Relaxed structures from a DFT study of gaseous SeMe(CF3); name: methyl(trifluoromethyl)selenium

They can include metastable forms and fragments. An ion may have rearranged or come apart. Learned potentials proposed many of the starting structures.

The neutral form of SeMe(CF3) (2 C, 3 F, 3 H and 1 Se atoms, singlet), relaxed in ωB97X-D3(BJ):
9
pbc="F F F"
Se -0.583 0.29 -1.173
C 1.21 0.642 -0.527
H 1.724 -0.294 -0.319
H 1.722 1.17 -1.331
H 1.173 1.274 0.358
F -2.458 -0.995 0.278
C -1.189 -0.601 0.446
F -0.455 -1.685 0.744
F -1.145 0.199 1.524

The cation of SeMe(CF3) (2 C, 3 F, 3 H and 1 Se atoms, charge +1, doublet), relaxed in ωB97X-D3(BJ):
9
pbc="F F F"
Se 0.837 0.939 0.421
C 1.132 -0.459 -0.848
H 0.424 -0.32 -1.669
H 2.163 -0.379 -1.19
H 0.947 -1.413 -0.346
F -1.113 -0.742 1.34
C -1.091 0.478 0.846
F -1.778 0.543 -0.274
F -1.52 1.354 1.72

The anion of SeMe(CF3) (2 C, 3 F, 3 H and 1 Se atoms, charge -1, doublet), relaxed in ωB97X-D3(BJ):
9
pbc="F F F"
Se -1.385 -0.817 -1.604
C 2.02 0.955 -0.316
H 1.154 0.497 -0.781
H 2.936 1.104 -0.873
H 1.982 1.242 0.727
F -2.878 -1.11 0.716
C -1.624 -0.759 0.286
F -0.789 -1.588 0.994
F -1.415 0.476 0.851
